Relaxed point defects in Tl4SiCS6 (P-1)

Each is one defect in a periodic cell, named by the atoms that it adds and removes. Nearby atoms may have rearranged, and its site needn't be the most stable one. Unless it was free, the lattice is the bulk crystal's, which may come from another functional.

B in place of one C atom (BC3S24Si4Tl16, charge +1), loosely relaxed in HSE06:
48
Lattice="3.5549 -6.1268 -7.6248 -4.1913 -6.6046 7.7046 -8.2152 -0.3025 -8.128" pbc="T T T"
S -5.719 -7.463 -13.538
S -2.084 -5.7 -11.876
Tl -5.189 -7.583 -10.549
Si -0.991 -6.816 -10.37
C -7.598 -10.075 -9.729
S -6.566 -2.965 -8.837
Tl -3.604 -4.669 -8.705
S -0.645 -5.757 -8.616
S -6.601 -9.562 -8.47
Tl -7.329 -5.435 -7.185
Tl -7.708 -12.126 -7.123
Tl -1.529 -8.207 -7.106
S -4.521 -7.07 -7.137
S -9.345 -7.72 -6.291
S -3.586 -10.646 -5.777
S -3.234 -4.197 -5.75
Si -4.058 -6.065 -5.382
Tl -5.991 -2.736 -5.396
Tl -6.251 -9.065 -5.282
Tl 0.229 -4.95 -5.054
S -9.21 -10.511 -4.827
S -9.188 -4.024 -4.748
S -2.853 -7.295 -4.064
S -5.757 -5.909 -4.015
S -2.724 -0.833 -3.943
S 0.196 -2.395 -3.23
Tl -9.062 -8.062 -3.035
Tl -2.91 -10.556 -2.773
Tl -2.582 -3.898 -2.786
Si -4.553 -7.157 -2.744
S -0.227 -8.55 -2.523
S -5.445 -2.532 -2.423
S -5.534 -8.91 -2.269
S 0.436 -5.064 -2.005
C 0.767 -3.386 -1.987
Tl -7.506 -5.046 -1.033
S -3.848 -6.225 -0.95
Tl -1.232 -0.822 -0.826
Tl -1.717 -7.652 -0.646
S -2.306 -9.984 0.472
S -8.351 -7.465 0.514
S -1.944 -3.401 0.634
Tl -5.375 -8.55 0.7
B -1.484 -9.226 1.914
C -1.338 -2.707 2.078
Si -8.018 -6.355 2.247
Tl -3.499 -5.318 2.458
S -3.155 -5.248 5.586

B in place of one C atom (BC3S24Si4Tl16, atomic moments summing to 0.7 μB), loosely relaxed in HSE06:
48
Lattice="3.5549 -6.1268 -7.6248 -4.1913 -6.6046 7.7046 -8.2152 -0.3025 -8.128" pbc="T T T"
S -5.684 -7.498 -13.571
S -2.064 -5.706 -11.857
Tl -5.185 -7.652 -10.583
Si -0.956 -6.809 -10.357
C -7.604 -10.132 -9.932
S -6.618 -3.032 -8.789
Tl -3.596 -4.674 -8.671
S -6.781 -9.471 -8.593
S -0.633 -5.75 -8.598
Tl -7.369 -5.549 -7.195
Tl -7.745 -12.022 -7.147
Tl -1.486 -8.193 -7.055
S -4.462 -7.128 -7.122
S -9.426 -7.69 -6.026
S -3.562 -10.617 -5.715
S -3.293 -4.197 -5.728
Si -4.107 -6.07 -5.366
Tl -5.975 -2.702 -5.396
Tl -6.256 -9.092 -5.312
Tl 0.284 -4.895 -5.129
S -9.22 -10.559 -4.81
S -8.996 -4.071 -4.823
S -5.887 -5.954 -4.11
S -2.942 -7.174 -3.914
S -2.686 -0.828 -3.918
S 0.193 -2.447 -3.202
Tl -8.993 -8.127 -3.002
S -0.117 -8.748 -2.904
Tl -2.906 -10.464 -2.69
Si -4.719 -7.072 -2.666
Tl -2.612 -4.004 -2.718
S -5.393 -2.529 -2.382
S -5.58 -8.922 -2.291
S 0.485 -5.136 -2.062
C 0.769 -3.453 -1.974
Tl -7.456 -4.976 -1.003
S -4.289 -6.037 -0.904
Tl -1.192 -0.854 -0.844
Tl -1.511 -7.472 -0.683
S -2.244 -9.909 0.48
S -8.309 -7.411 0.53
Tl -5.299 -8.477 0.636
S -1.936 -3.446 0.635
B -1.5 -9.184 1.976
C -1.258 -2.746 2.045
Si -7.986 -6.339 2.283
Tl -3.556 -5.302 2.508
S -3.082 -5.366 5.556

B in place of one C atom (BC3S24Si4Tl16, charge -1), loosely relaxed in HSE06:
48
Lattice="3.5549 -6.1268 -7.6248 -4.1913 -6.6046 7.7046 -8.2152 -0.3025 -8.128" pbc="T T T"
S -5.628 -7.547 -13.571
S -2.028 -5.705 -11.847
Tl -5.113 -7.694 -10.584
Si -0.896 -6.778 -10.343
C -7.664 -10.164 -10.124
S -6.921 -9.43 -8.759
S -6.636 -3.05 -8.756
Tl -3.623 -4.619 -8.703
S -0.614 -5.691 -8.595
Tl -7.767 -11.944 -7.164
Tl -7.397 -5.677 -7.191
Tl -1.405 -8.175 -7.053
S -4.371 -7.112 -7.139
C -9.376 -3.11 -6.055
S -9.527 -7.695 -5.905
S -3.572 -10.562 -5.698
S -3.258 -4.187 -5.727
Tl -6.314 -9.056 -5.361
Si -4.101 -6.055 -5.376
Tl -5.936 -2.66 -5.432
Tl 0.285 -4.987 -5.128
S -8.784 -4.092 -4.818
S -9.128 -10.572 -4.738
S -5.913 -5.934 -4.169
S -2.948 -7.117 -3.878
S -0.056 -8.87 -3.217
S 0.22 -2.504 -3.206
Tl -8.998 -8.063 -3.019
Si -4.77 -7.012 -2.678
Tl -2.552 -4.046 -2.689
Tl -2.868 -10.393 -2.619
S -5.28 -2.528 -2.396
S -5.574 -8.897 -2.332
S 0.649 -5.181 -2.086
C 0.831 -3.493 -1.976
Tl -7.499 -4.916 -1.037
S -4.485 -5.931 -0.926
Tl -1.162 -0.937 -0.843
Tl -1.506 -7.406 -0.734
S -8.23 -7.373 0.536
S -2.279 -9.97 0.611
Tl -5.205 -8.441 0.623
S -1.902 -3.534 0.709
B -1.525 -9.194 2.085
Si -7.949 -6.306 2.29
Tl -3.677 -5.368 2.53
S -6.814 -7.383 3.794
S -3.16 -5.426 5.519
